Relaxed structures from a DFT study of Al in place of Hf paired with a vacancy of O at the 180° domain wall on (100) in polar orthorhombic (Pca21) HfO2

They can include metastable forms and reference structures, such as a clean host or a free molecule. Learned potentials proposed many of the starting structures, and made any amorphous part.

The defect with the wall at one place (AlHf63O127, charge +1), relaxed in r2SCAN+rVV10:
191
Lattice="5.0433 5.0175 0 -5.0433 5.0175 0 -0.0796 -0.0986 41.7542" pbc="T T T"
Hf -4.98 5.033 0.164
Hf 0.063 5.031 0.164
O -2.85 5.867 0.605
O 2.198 5.866 0.604
O -1.281 3.483 1.243
O -1.281 8.501 1.241
O 1.233 3.68 1.352
O 1.233 8.696 1.352
O -0.523 0.866 1.931
O -0.525 5.885 1.929
Hf -2.443 4.949 2.432
Hf 2.601 4.95 2.431
Hf 0.031 2.634 2.774
Hf 0.031 7.652 2.773
O -3.126 6.681 3.234
O 1.917 6.681 3.234
O -1.208 3.995 3.845
O 3.836 3.994 3.844
O -3.731 3.977 3.972
O 1.313 3.977 3.973
O -0.625 1.63 4.52
O -0.624 6.647 4.52
Hf -2.473 2.596 5.033
Hf 2.57 2.596 5.033
Hf 0.054 4.929 5.383
Hf 0.054 9.947 5.383
O -3.142 5.895 5.882
O 1.901 5.895 5.882
O -1.205 3.539 6.438
O -1.205 8.557 6.438
O 1.312 3.543 6.589
O 1.312 8.561 6.589
O -0.625 0.865 7.147
O -0.625 5.883 7.147
Hf -2.462 4.896 7.649
Hf 2.581 4.896 7.649
Hf 0.062 2.572 7.993
Hf 0.062 7.59 7.993
O -3.141 6.606 8.502
O 1.903 6.606 8.502
O -1.205 3.924 9.056
O 3.839 3.924 9.056
O -3.723 3.931 9.2
O 1.321 3.931 9.2
O -0.601 1.581 9.782
O -0.601 6.599 9.782
Hf -2.46 2.541 10.26
Hf -2.46 7.558 10.26
Hf 0.068 4.87 10.605
Hf 0.068 9.888 10.605
O -3.102 5.813 11.1
O 1.942 5.813 11.1
O -1.204 3.506 11.677
O -1.204 8.523 11.677
O 1.313 3.463 11.785
O 1.313 8.481 11.785
O -0.514 0.762 12.457
O -0.514 5.78 12.457
Hf -2.464 4.852 12.863
Hf 2.58 4.852 12.863
Hf 0.095 2.536 13.198
Hf 0.095 7.553 13.198
O -2.84 6.691 13.601
O 2.203 6.691 13.602
O -1.301 3.746 14.347
O 3.743 3.747 14.348
O -3.817 4.081 14.351
O 1.226 4.081 14.351
O 0.221 1.661 15.092
O 0.22 6.679 15.092
Hf 2.351 2.505 15.468
Hf 2.351 7.523 15.468
Hf -0.135 4.832 15.799
Hf -0.135 9.849 15.799
O -2.095 5.743 16.248
O 2.948 5.744 16.249
O 1.132 3.408 16.904
O 1.132 8.425 16.905
O -1.388 3.454 17.024
O -1.388 8.472 17.023
O 0.51 0.727 17.601
O 0.51 5.745 17.6
Hf -2.669 4.789 18.062
Hf 2.374 4.788 18.061
Hf -0.134 2.468 18.402
Hf -0.136 7.486 18.403
O -1.982 6.498 18.919
O 3.064 6.493 18.924
O -3.908 3.816 19.495
O 1.135 3.815 19.494
O -1.392 3.814 19.649
O 3.649 3.817 19.653
O 0.548 1.466 20.193
O 0.551 6.481 20.191
Hf 2.393 2.425 20.675
Hf 2.394 7.442 20.671
Hf -0.118 4.763 21.018
Hf -0.121 9.783 21.019
O -1.958 5.736 21.561
O 3.091 5.75 21.585
O 1.137 3.381 22.1
O 1.14 8.4 22.099
O -1.383 3.369 22.273
O -1.38 8.396 22.273
O 0.583 0.705 22.807
O 0.585 5.73 22.801
Hf -2.64 4.734 23.285
Hf 2.398 4.732 23.296
Hf -0.117 2.402 23.637
Hf -0.099 7.434 23.628
O -1.903 6.412 24.186
O 3.134 6.376 24.269
O 1.146 3.742 24.71
O 1.158 8.773 24.718
O -1.388 3.745 24.887
O 3.663 3.773 24.909
O 0.594 1.389 25.414
O 0.623 6.41 25.395
Hf -2.617 7.354 25.885
Hf 2.422 7.4 25.932
Hf -0.126 4.74 26.233
Hf -0.087 9.725 26.265
O -1.915 5.69 26.818
O 3.242 5.838 27.119
O 1.154 3.327 27.31
O 1.136 8.355 27.292
O -1.357 3.347 27.527
O -1.406 8.302 27.472
O 0.639 5.7 27.947
O -4.335 5.689 27.992
Hf 2.345 4.569 28.505
Hf -2.627 4.657 28.576
Hf -0.038 2.328 28.81
Hf -0.098 7.388 28.874
O -1.69 6.183 29.606
O 1.153 3.558 29.868
O 1.192 8.606 29.856
O 3.707 4.037 29.989
O -1.419 3.416 30.109
O 0.933 6.195 30.391
O 0.493 1.227 30.54
Hf -0.396 4.863 31.192
Al 4.585 4.898 31.353
Hf 2.009 2.395 31.479
Hf 2.043 7.577 31.508
O 3.316 6.007 31.994
O -1.693 6.028 32.138
O 0.893 3.931 32.442
O 0.818 9.05 32.414
O 3.405 3.577 32.686
O -1.626 3.63 32.751
O 0.973 6.512 33.022
O 1.035 1.519 33.091
Hf 2.369 5.084 33.707
Hf -2.702 5.09 33.804
Hf -0.202 2.769 34.102
Hf -0.226 7.791 34.062
O -1.834 6.672 34.701
O 3.194 6.675 34.653
O -3.97 4.084 35.081
O 1.083 4.109 35.069
O -1.441 4.075 35.331
O 3.605 4.093 35.292
O 0.595 1.698 35.774
O 0.589 6.722 35.769
Hf -2.687 2.689 36.367
Hf 2.367 2.714 36.365
Hf -0.168 0.043 36.709
Hf -0.168 5.075 36.706
O -1.981 6.038 37.242
O 3.066 6.026 37.232
O 1.088 3.679 37.718
O 1.09 8.692 37.721
O -1.433 3.658 37.897
O 3.614 3.658 37.887
O 0.505 0.981 38.466
O 0.512 6.002 38.466
Hf -2.667 5.007 38.981
Hf 2.375 5.006 38.983
Hf -0.206 2.692 39.315
Hf -0.204 7.708 39.319
O -2.112 6.776 39.803
O 2.929 6.775 39.799
O -3.877 3.958 40.363
O 1.166 3.958 40.362
O -1.358 4.16 40.49
O 3.685 4.16 40.486
O 0.204 1.766 41.115
O 0.208 6.782 41.115
Hf -2.706 2.605 41.589
Hf 2.334 2.604 41.59

The defect with the wall at one place (AlHf63O127, charge +1), relaxed in r2SCAN+rVV10:
191
Lattice="5.0433 5.0175 0 -5.0433 5.0175 0 -0.0796 -0.0986 41.7542" pbc="T T T"
Hf 0.083 4.904 0.149
Hf 0.083 9.921 0.149
O -2.815 5.743 0.613
O 2.229 5.744 0.614
O -1.267 3.358 1.258
O -1.267 8.376 1.255
O 1.252 3.557 1.366
O 1.252 8.574 1.365
O -0.499 0.739 1.946
O -0.5 5.756 1.947
Hf -2.427 4.837 2.415
Hf 2.617 4.835 2.413
Hf 0.041 2.517 2.754
Hf 0.039 7.535 2.752
O -3.115 6.565 3.247
O 1.924 6.56 3.251
O 3.841 3.877 3.849
O -1.201 3.878 3.855
O -3.727 3.867 3.982
O 1.319 3.868 3.989
O -0.627 1.521 4.53
O -0.623 6.539 4.531
Hf -2.474 2.486 5.01
Hf -2.47 7.505 5.016
Hf 0.051 4.822 5.363
Hf 0.047 9.837 5.362
O -3.155 5.795 5.891
O 1.882 5.807 5.913
O -1.217 3.443 6.449
O -1.213 8.463 6.437
O 1.305 3.443 6.61
O 1.308 8.447 6.596
O -0.647 0.782 7.146
O -0.65 5.784 7.147
Hf -2.479 4.801 7.616
Hf 2.572 4.805 7.635
Hf 0.021 2.495 7.973
Hf 0.044 7.486 7.973
O -3.207 6.492 8.509
O 1.86 6.472 8.588
O 3.829 3.82 9.028
O -1.235 3.847 9.082
O -3.734 3.843 9.181
O 1.306 3.856 9.241
O -0.677 1.503 9.756
O -0.647 6.486 9.765
Hf -2.499 7.429 10.206
Hf -2.502 2.479 10.267
Hf 0.074 9.847 10.54
Hf 0.011 4.765 10.628
O -3.15 5.756 11.142
O 1.771 5.906 11.406
O -1.237 8.455 11.574
O -1.231 3.387 11.709
O 1.306 3.363 11.813
O 1.25 8.491 11.755
O -0.68 0.769 12.351
O -0.698 5.721 12.375
Hf 2.655 4.62 12.788
Hf -2.457 4.7 12.906
Hf -0.008 7.463 13.097
Hf 0.106 2.365 13.301
O -3.162 6.423 13.785
O 1.657 8.069 14.139
O -1.13 8.746 14.104
O -1.074 3.837 14.37
O 1.444 3.935 14.417
O -0.579 6.495 14.903
O -0.645 1.34 15.029
Hf -2.293 7.592 15.528
Hf -2.254 2.546 15.719
Hf 0.136 4.89 15.845
Al 0.146 0.144 16.253
O 1.886 5.911 16.303
O -3.215 5.955 16.359
O -1.09 8.783 16.768
O -1.106 3.629 16.995
O -3.687 3.683 16.997
O 1.416 3.563 17.072
O -0.665 6.044 17.505
O -0.623 1.022 17.628
Hf 2.646 4.95 18.117
Hf -2.418 5.004 18.138
Hf 0.133 7.672 18.426
Hf 0.14 2.677 18.54
O 1.957 6.701 18.9
O -3.095 6.688 18.992
O -1.137 4.049 19.535
O 3.909 4 19.467
O -3.664 4.018 19.65
O 1.398 4.032 19.681
O -0.571 1.668 20.232
O -0.539 6.687 20.186
Hf -2.412 2.649 20.741
Hf 2.661 2.639 20.755
Hf -4.912 4.977 21.089
Hf 0.12 4.985 21.1
O -3.071 5.939 21.571
O 1.971 5.949 21.564
O -1.144 3.592 22.129
O -1.131 8.622 22.113
O -3.666 3.595 22.266
O 1.383 3.597 22.271
O -0.538 0.91 22.85
O -0.555 5.942 22.841
Hf -2.403 4.952 23.362
Hf 2.645 4.959 23.357
Hf 0.129 2.632 23.699
Hf 0.13 7.651 23.703
O -3.048 6.697 24.161
O 1.994 6.698 24.159
O -1.152 3.975 24.744
O 3.89 3.972 24.739
O -3.676 4.018 24.856
O 1.369 4.02 24.855
O -0.455 1.689 25.514
O -0.453 6.706 25.512
Hf -2.413 2.604 25.962
Hf 2.629 2.604 25.959
Hf -4.899 4.929 26.29
Hf 0.145 4.927 26.289
O -2.779 5.777 26.666
O 2.265 5.777 26.666
O 1.264 3.359 27.409
O -1.255 3.696 27.411
O 1.264 8.377 27.409
O -1.254 8.713 27.409
O 0.278 0.754 28.155
O 0.278 5.772 28.155
Hf -2.654 4.912 28.56
Hf 2.389 4.912 28.56
Hf -0.098 2.594 28.891
Hf -0.098 7.611 28.89
O -2.051 6.689 29.301
O 2.992 6.689 29.301
O -3.88 3.992 29.97
O 1.164 3.992 29.97
O -1.362 3.947 30.077
O 3.681 3.947 30.076
O 0.534 1.643 30.657
O 0.534 6.661 30.656
Hf -2.639 2.591 31.148
Hf 2.404 2.591 31.148
Hf -0.113 4.918 31.491
Hf 4.93 4.918 31.491
O -1.974 5.88 31.971
O 3.069 5.88 31.971
O 1.145 3.534 32.553
O 1.145 8.552 32.553
O -1.376 3.542 32.694
O -1.376 8.559 32.694
O 0.557 0.862 33.251
O 0.557 5.88 33.251
Hf -2.644 4.9 33.755
Hf 2.399 4.9 33.755
Hf -0.123 2.574 34.1
Hf -0.123 7.591 34.1
O -1.966 6.612 34.603
O 3.077 6.612 34.603
O -3.905 3.937 35.159
O 1.139 3.937 35.159
O -1.386 3.939 35.307
O 3.657 3.939 35.307
O 0.548 1.587 35.869
O 0.548 6.604 35.869
Hf -2.651 2.558 36.362
Hf 2.392 2.558 36.362
Hf -0.127 4.888 36.711
Hf 4.916 4.888 36.711
O -1.977 5.857 37.225
O 3.067 5.857 37.225
O 1.127 3.513 37.773
O 1.127 8.53 37.773
O -1.398 3.497 37.9
O -1.398 8.515 37.9
O 0.517 0.811 38.512
O 0.517 5.829 38.512
Hf -2.64 4.864 38.969
Hf 2.404 4.864 38.969
Hf -0.168 2.544 39.309
Hf -0.167 7.562 39.309
O -2.092 6.635 39.81
O 2.951 6.635 39.81
O -3.853 3.828 40.389
O 1.191 3.828 40.389
O -1.336 4.016 40.499
O 3.707 4.016 40.499
O 0.228 1.642 41.142
O 0.228 6.659 41.142
Hf 2.362 2.48 41.573
Hf 2.363 7.499 41.574

The defect with the wall at one place (AlHf63O127, charge +1), relaxed in r2SCAN+rVV10:
191
Lattice="5.0433 5.0175 0 -5.0433 5.0175 0 -0.0796 -0.0986 41.7542" pbc="T T T"
Hf 0.073 4.931 0.139
Hf 0.072 9.948 0.139
O -2.809 5.783 0.603
O 2.234 5.783 0.603
O -1.268 8.423 1.25
O -1.268 3.405 1.25
O 1.253 3.598 1.356
O 1.253 8.615 1.356
O -0.493 0.787 1.941
O -0.493 5.804 1.941
Hf -2.427 4.892 2.405
Hf 2.616 4.891 2.406
Hf 0.042 2.569 2.746
Hf 0.042 7.586 2.746
O -3.108 6.624 3.245
O 1.935 6.624 3.245
O -1.196 3.943 3.846
O 3.847 3.943 3.846
O -3.724 3.932 3.98
O 1.319 3.931 3.982
O -0.62 1.591 4.531
O -0.62 6.609 4.531
Hf -2.464 2.565 5.008
Hf 2.579 2.563 5.009
Hf 0.056 4.891 5.358
Hf 0.057 9.909 5.357
O -3.151 5.88 5.897
O 1.893 5.881 5.896
O -1.21 3.53 6.445
O -1.21 8.548 6.444
O 1.313 3.528 6.607
O 1.313 8.543 6.604
O -0.633 0.86 7.152
O -0.631 5.877 7.152
Hf -2.47 4.906 7.628
Hf 2.574 4.908 7.623
Hf 0.046 2.572 7.972
Hf 0.046 7.59 7.97
O -3.16 6.608 8.527
O 1.876 6.601 8.532
O -1.215 3.936 9.059
O 3.827 3.937 9.056
O -3.738 3.955 9.219
O 1.308 3.95 9.229
O -0.646 1.591 9.776
O -0.645 6.611 9.779
Hf -2.478 2.57 10.243
Hf 2.57 2.582 10.24
Hf 0.045 4.9 10.591
Hf 0.031 9.916 10.586
O -3.189 5.915 11.158
O 1.864 5.898 11.179
O -1.216 3.55 11.674
O -1.225 8.572 11.672
O 1.317 8.541 11.805
O 1.298 3.515 11.855
O -0.626 0.862 12.43
O -0.658 5.884 12.41
Hf -2.495 4.931 12.815
Hf 2.552 4.9 12.889
Hf 0.058 2.574 13.223
Hf 0.063 7.588 13.191
O 1.929 6.607 13.836
O -3.205 6.61 13.857
O -1.254 3.888 14.261
O 3.795 3.891 14.275
O -3.728 4.026 14.333
O 1.262 4.037 14.463
O -0.382 6.757 15.04
O -0.734 1.549 15.148
Hf -2.46 2.703 15.423
Hf -2.397 7.577 15.515
Hf -0.08 4.88 15.84
Hf 0.102 9.857 15.768
O -2.186 5.676 16.235
O 1.269 8.389 16.827
O 3.779 3.819 16.938
O 1.321 3.326 16.954
O -1.213 3.562 17.016
O 0.857 5.858 17.346
O 0.606 0.746 17.491
Hf -2.576 4.833 18.128
Hf 2.439 4.726 18.286
Hf 0.011 7.543 18.421
Hf -0.023 2.382 18.485
O 3.163 6.523 18.702
O -1.868 6.614 18.823
O -3.758 3.744 19.329
O 1.205 3.789 19.541
O -1.292 3.836 19.623
O 3.831 3.886 19.699
O 0.677 6.412 20
O 0.62 1.329 20.151
Hf -2.644 2.549 20.695
Hf 2.481 2.494 20.741
Hf -0.077 4.81 21.062
Al 4.788 4.972 21.183
O -1.858 5.83 21.501
O 3.124 5.835 21.452
O 1.102 8.566 21.933
O 1.16 3.437 22.077
O -1.388 3.485 22.228
O -1.359 8.558 22.212
O 0.506 0.791 22.718
O 0.632 5.873 22.702
Hf -2.698 4.853 23.249
Hf 2.426 4.859 23.285
Hf -0.123 2.499 23.631
Hf -0.128 7.552 23.59
O -1.977 6.568 24.076
O 3.088 6.56 24.123
O -3.916 3.88 24.632
O 1.135 3.904 24.652
O -1.399 3.891 24.823
O 3.66 3.886 24.827
O 0.549 6.56 25.339
O 0.575 1.53 25.351
Hf 2.396 2.528 25.886
Hf 2.385 7.547 25.889
Hf -0.135 4.859 26.219
Hf -0.136 9.877 26.238
O -1.966 5.842 26.727
O 3.082 5.842 26.731
O 1.127 3.487 27.266
O 1.124 8.511 27.265
O -1.398 3.494 27.441
O -1.396 8.512 27.442
O 0.553 0.827 27.975
O 0.557 5.846 27.968
Hf -2.656 4.864 28.503
Hf 2.384 4.863 28.503
Hf -0.138 2.53 28.843
Hf -0.137 7.544 28.845
O -1.969 6.569 29.352
O 3.072 6.569 29.352
O -3.921 3.902 29.887
O 1.121 3.903 29.889
O -1.399 3.902 30.059
O 3.644 3.901 30.059
O 0.551 1.552 30.595
O 0.551 6.569 30.595
Hf -2.661 2.536 31.117
Hf 2.381 2.537 31.118
Hf -0.142 4.868 31.46
Hf 4.902 4.869 31.458
O -1.974 5.85 31.972
O 3.069 5.849 31.973
O 1.119 3.502 32.511
O 1.119 8.519 32.51
O -1.403 3.5 32.676
O -1.403 8.518 32.677
O 0.543 0.835 33.218
O 0.544 5.852 33.219
Hf -2.664 4.873 33.731
Hf 2.38 4.873 33.732
Hf -0.145 2.54 34.075
Hf -0.145 7.558 34.074
O -1.982 6.582 34.592
O 3.062 6.582 34.592
O -3.927 3.911 35.131
O 1.116 3.911 35.131
O -1.405 3.917 35.29
O 3.639 3.918 35.29
O 0.536 1.566 35.847
O 0.536 6.584 35.847
Hf -2.67 2.548 36.343
Hf 2.374 2.548 36.343
Hf -0.146 4.875 36.691
Hf 4.897 4.875 36.691
O -1.987 5.854 37.21
O 3.056 5.854 37.21
O 1.114 3.514 37.756
O 1.114 8.532 37.756
O -1.414 3.496 37.888
O -1.414 8.514 37.888
O 0.501 0.816 38.495
O 0.501 5.834 38.495
Hf -2.652 4.877 38.953
Hf 2.391 4.877 38.953
Hf -0.177 2.552 39.295
Hf -0.177 7.57 39.295
O -2.106 6.65 39.798
O 2.937 6.65 39.798
O -3.865 3.851 40.378
O 1.179 3.851 40.378
O -1.345 4.033 40.487
O 3.698 4.033 40.487
O 0.217 1.667 41.133
O 0.217 6.684 41.132
Hf -2.681 2.517 41.56
Hf 2.362 2.517 41.56

The defect with the wall at one place (AlHf63O127, charge +1), relaxed in r2SCAN+rVV10:
191
Lattice="5.0433 5.0175 0 -5.0433 5.0175 0 -0.0796 -0.0986 41.7542" pbc="T T T"
Hf 0.071 4.92 0.166
Hf 0.07 9.937 0.166
O -2.826 5.764 0.622
O 2.217 5.764 0.622
O -1.274 3.382 1.264
O -1.274 8.4 1.264
O 1.244 3.576 1.374
O 1.244 8.594 1.374
O -0.508 0.764 1.955
O -0.508 5.781 1.955
Hf -2.435 4.859 2.433
Hf 2.609 4.859 2.433
Hf 0.035 2.54 2.774
Hf 0.035 7.557 2.774
O -3.12 6.589 3.26
O 1.923 6.589 3.26
O -1.205 3.905 3.864
O 3.838 3.905 3.864
O -3.73 3.892 3.998
O 1.313 3.892 3.998
O -0.627 1.548 4.545
O -0.627 6.566 4.545
Hf -2.473 2.517 5.037
Hf -2.473 7.534 5.037
Hf 0.049 4.848 5.386
Hf 0.049 9.865 5.386
O -3.155 5.827 5.911
O 1.889 5.827 5.911
O -1.215 3.473 6.461
O -1.215 8.49 6.461
O 1.306 3.474 6.621
O 1.306 8.491 6.621
O -0.64 0.8 7.167
O -0.64 5.818 7.167
Hf -2.475 4.84 7.654
Hf 2.569 4.839 7.654
Hf 0.042 2.51 7.998
Hf 0.04 7.529 7.998
O -3.169 6.538 8.54
O 1.871 6.536 8.54
O -1.223 3.867 9.077
O 3.82 3.867 9.079
O -3.743 3.874 9.241
O 1.302 3.873 9.244
O -0.647 1.518 9.786
O -0.647 6.537 9.788
Hf -2.485 2.49 10.267
Hf -2.484 7.508 10.273
Hf 0.036 4.826 10.614
Hf 0.034 9.843 10.614
O -3.177 5.806 11.167
O 1.869 5.808 11.171
O -1.226 3.456 11.693
O -1.226 8.475 11.699
O 1.295 3.443 11.862
O 1.295 8.452 11.854
O -0.66 0.783 12.414
O -0.652 5.799 12.413
Hf -2.485 4.806 12.879
Hf 2.555 4.819 12.886
Hf 0.024 2.491 13.233
Hf 0.033 7.506 13.232
O -3.188 6.5 13.795
O 1.844 6.504 13.818
O -1.233 3.835 14.312
O 3.815 3.834 14.32
O -3.752 3.893 14.444
O 1.311 3.86 14.461
O -0.626 1.511 15.054
O -0.673 6.511 15.054
Hf -2.5 2.488 15.517
Hf -2.509 7.47 15.469
Hf 0.04 9.816 15.84
Hf 0.065 4.808 15.853
O -3.219 5.795 16.503
O 1.939 5.773 16.478
O -1.257 3.488 16.929
O -1.274 8.516 16.915
O 1.297 3.34 17.026
O 1.213 8.342 16.956
O -0.366 5.657 17.687
O -0.764 0.817 17.751
Hf 2.579 4.673 18.08
Hf -2.36 4.842 18.111
Hf 0.116 2.455 18.488
Hf -0.056 7.574 18.462
O -2.169 6.774 18.887
O -3.612 3.831 19.346
O -1.193 3.578 19.63
O 1.304 3.96 19.552
O 3.918 3.904 19.726
O 0.808 6.479 19.972
O 0.594 1.388 20.14
Hf 2.465 2.585 20.755
Hf -2.729 2.684 20.839
Hf -0.034 4.872 21.025
Al 4.787 5.076 21.171
O -1.82 5.884 21.449
O 3.149 5.934 21.386
O 1.053 8.7 22
O 1.131 3.536 22.089
O 3.665 3.643 22.237
O -1.401 3.607 22.269
O 0.671 6.006 22.639
O 0.53 0.92 22.71
Hf -2.691 4.975 23.278
Hf 2.422 4.953 23.288
Hf -0.124 2.601 23.647
Hf -0.13 7.655 23.613
O -1.963 6.669 24.075
O 3.088 6.653 24.111
O -3.908 3.98 24.647
O 1.142 4.005 24.653
O -1.397 3.982 24.847
O 3.665 3.977 24.841
O 0.556 6.641 25.328
O 0.583 1.62 25.355
Hf -2.653 2.615 25.905
Hf 2.401 2.62 25.909
Hf -0.131 4.948 26.24
Hf 4.915 4.949 26.256
O -1.961 5.93 26.733
O 3.086 5.926 26.736
O 1.13 3.567 27.272
O 1.127 8.586 27.273
O -1.392 3.577 27.455
O -1.391 8.596 27.454
O 0.562 0.905 27.982
O 0.565 5.926 27.972
Hf -2.653 4.933 28.524
Hf 2.387 4.934 28.524
Hf -0.137 2.601 28.866
Hf -0.136 7.616 28.867
O -1.964 6.635 29.36
O 3.078 6.636 29.361
O -3.917 3.966 29.898
O 1.125 3.967 29.898
O -1.398 3.963 30.073
O 3.645 3.962 30.072
O 0.552 1.611 30.603
O 0.553 6.626 30.602
Hf -2.658 2.591 31.141
Hf 2.385 2.591 31.141
Hf -0.139 4.926 31.483
Hf 4.904 4.927 31.482
O -1.975 5.899 31.983
O 3.069 5.899 31.983
O 1.119 3.547 32.521
O 1.118 8.565 32.52
O -1.401 3.549 32.69
O -1.401 8.566 32.689
O 0.547 0.88 33.229
O 0.547 5.897 33.229
Hf -2.665 4.909 33.756
Hf 2.379 4.909 33.756
Hf -0.148 2.579 34.099
Hf -0.148 7.596 34.099
O -1.981 6.616 34.603
O 3.062 6.616 34.603
O -3.928 3.942 35.144
O 1.115 3.942 35.144
O -1.408 3.946 35.306
O 3.636 3.946 35.306
O 0.533 1.591 35.858
O 0.533 6.609 35.858
Hf -2.671 2.569 36.368
Hf 2.373 2.569 36.368
Hf -0.148 4.9 36.717
Hf 4.895 4.9 36.717
O -1.993 5.871 37.224
O 3.05 5.871 37.224
O 1.109 3.527 37.768
O 1.109 8.544 37.768
O -1.416 3.511 37.902
O -1.416 8.529 37.902
O 0.5 0.828 38.508
O 0.5 5.845 38.508
Hf -2.656 4.879 38.98
Hf 2.387 4.879 38.98
Hf -0.184 2.559 39.321
Hf -0.184 7.576 39.321
O -2.109 6.652 39.813
O 2.934 6.652 39.813
O -3.866 3.843 40.392
O 1.177 3.844 40.392
O -1.348 4.033 40.504
O 3.695 4.033 40.504
O 0.212 1.656 41.145
O 0.212 6.674 41.145
Hf -2.691 2.5 41.588
Hf 2.352 2.5 41.588

The defect with the wall at one place (AlHf63O127, charge +1), relaxed in r2SCAN+rVV10:
191
Lattice="5.0433 5.0175 0 -5.0433 5.0175 0 -0.0796 -0.0986 41.7542" pbc="T T T"
Hf 0.08 4.927 0.169
Hf 0.08 9.944 0.169
O -2.795 5.785 0.617
O 2.247 5.785 0.617
O -1.245 3.413 1.264
O -1.245 8.431 1.264
O 1.276 3.603 1.367
O 1.276 8.62 1.368
O -0.47 0.797 1.955
O -0.47 5.814 1.956
Hf -2.401 4.9 2.433
Hf 2.642 4.9 2.432
Hf 0.075 2.575 2.772
Hf 0.075 7.592 2.772
O -3.072 6.638 3.255
O 1.972 6.638 3.255
O -1.153 3.959 3.855
O 3.89 3.96 3.856
O -3.681 3.942 3.986
O 1.362 3.943 3.984
O -0.574 1.605 4.54
O -0.574 6.623 4.54
Hf -2.413 2.584 5.031
Hf -2.413 7.603 5.031
Hf -4.929 4.911 5.377
Hf 0.114 4.91 5.376
O -3.088 5.894 5.898
O 1.954 5.895 5.899
O -1.143 3.546 6.448
O -1.143 8.563 6.45
O 1.382 3.548 6.603
O 1.382 8.568 6.606
O -0.559 0.88 7.152
O -0.559 5.898 7.152
Hf -2.394 4.926 7.641
Hf 2.649 4.926 7.642
Hf 0.127 2.591 7.983
Hf 0.128 7.609 7.984
O -3.076 6.632 8.524
O 1.97 6.634 8.523
O -1.124 3.968 9.055
O 3.921 3.97 9.059
O -3.644 3.966 9.225
O 1.398 3.972 9.215
O -0.549 1.622 9.768
O -0.549 6.642 9.766
Hf -2.376 2.605 10.254
Hf -2.378 7.622 10.252
Hf -4.894 4.933 10.594
Hf 0.143 4.938 10.589
O -3.061 5.921 11.141
O 1.973 5.929 11.142
O -1.11 3.579 11.664
O -1.107 8.588 11.677
O 1.416 3.571 11.823
O -3.626 3.582 11.864
O -0.539 0.907 12.372
O -0.532 5.927 12.385
Hf -2.36 4.958 12.876
Hf 2.682 4.951 12.851
Hf 0.156 2.609 13.182
Hf 0.163 7.631 13.225
O 1.998 6.647 13.766
O -3.062 6.653 13.751
O -1.089 3.974 14.265
O 3.955 4.003 14.296
O 1.432 4.002 14.421
O -3.61 3.964 14.535
O -0.528 1.642 14.988
O -0.546 6.655 14.995
Hf -2.322 2.598 15.492
Hf -2.362 7.674 15.464
Hf 0.178 4.935 15.775
Hf -4.891 4.967 15.861
O -3.065 5.987 16.35
O 1.959 5.97 16.395
O -1.104 3.636 16.878
O -1.124 8.621 16.925
O 1.417 3.584 17.052
O -3.647 3.732 17.28
O -0.573 0.957 17.595
O -0.507 5.962 17.553
Hf -2.279 5.087 18.018
Hf 2.646 4.97 18.124
Hf 0.115 7.618 18.436
Hf 0.131 2.622 18.494
O 2.013 6.785 18.945
O -3 6.673 19.033
O -1.346 3.934 19.528
O 3.976 4.018 19.578
O 1.296 4.122 19.623
O -0.353 1.651 20.23
O -0.292 6.689 20.163
Hf -2.369 2.468 20.732
Hf -2.343 7.684 20.745
Hf -0.109 4.897 21.082
O -3.789 3.876 21.23
Al 4.714 5.024 21.175
O 2.864 5.668 21.527
O -1.991 5.931 21.65
O 1.24 3.387 22.127
O -1.357 3.547 22.256
O -1.168 8.61 22.277
O 0.399 0.785 22.705
O 0.59 5.874 22.746
Hf -2.844 4.851 23.164
Hf 2.389 4.792 23.36
Hf -0.155 2.502 23.669
Hf -0.343 7.356 23.733
O 3.056 6.518 24.14
O -2.147 6.492 24.179
O 1.019 8.749 24.476
O 1.048 3.879 24.723
O 3.551 3.793 24.917
O -1.488 3.86 24.851
O 0.486 1.478 25.381
O 0.462 6.481 25.415
Hf 2.295 7.523 25.882
Hf 2.273 2.481 25.996
Hf -0.243 4.789 26.29
Hf 4.78 4.843 26.28
O -2.043 5.809 26.788
O 2.98 5.816 26.76
O 1.023 8.499 27.236
O 1.017 3.441 27.337
O -1.506 3.445 27.479
O -1.502 8.492 27.507
O 0.457 0.798 28.004
O 0.466 5.808 28.018
Hf -2.752 4.827 28.548
Hf 2.291 4.844 28.567
Hf -0.229 2.497 28.907
Hf -0.233 7.504 28.887
O -2.057 6.534 29.387
O 2.991 6.538 29.394
O -4.009 3.861 29.906
O 1.038 3.875 29.938
O -1.484 3.873 30.095
O 3.561 3.868 30.105
O 0.479 1.518 30.626
O 0.471 6.542 30.629
Hf 2.309 2.51 31.171
Hf 2.303 7.527 31.169
Hf -0.212 4.841 31.51
Hf 4.828 4.839 31.506
O -2.04 5.823 32.004
O 3.002 5.824 32.001
O 1.054 8.498 32.542
O 1.055 3.475 32.551
O -1.468 3.475 32.71
O -1.466 8.494 32.714
O 0.483 0.812 33.246
O 0.487 5.831 33.246
Hf -2.718 4.856 33.777
Hf 2.327 4.854 33.779
Hf -0.195 2.52 34.119
Hf -0.196 7.537 34.12
O -2.03 6.564 34.617
O 3.013 6.564 34.617
O -3.972 3.894 35.162
O 1.072 3.896 35.164
O -1.446 3.901 35.319
O 3.597 3.9 35.32
O 0.5 1.551 35.87
O 0.499 6.569 35.871
Hf -2.703 2.534 36.385
Hf 2.34 2.534 36.386
Hf -0.176 4.86 36.731
Hf 4.868 4.86 36.731
O -2.014 5.841 37.229
O 3.03 5.841 37.229
O 1.092 3.503 37.783
O 1.092 8.521 37.782
O -1.435 3.485 37.912
O -1.435 8.503 37.913
O 0.483 0.807 38.513
O 0.483 5.825 38.513
Hf -2.664 4.871 38.99
Hf 2.379 4.871 38.99
Hf -0.187 2.545 39.33
Hf -0.187 7.563 39.329
O -2.116 6.648 39.813
O 2.927 6.648 39.813
O -3.865 3.844 40.4
O 1.179 3.844 40.4
O -1.344 4.031 40.504
O 3.699 4.031 40.505
O 0.211 1.661 41.151
O 0.21 6.679 41.151
Hf -2.669 2.519 41.593
Hf 2.375 2.519 41.593
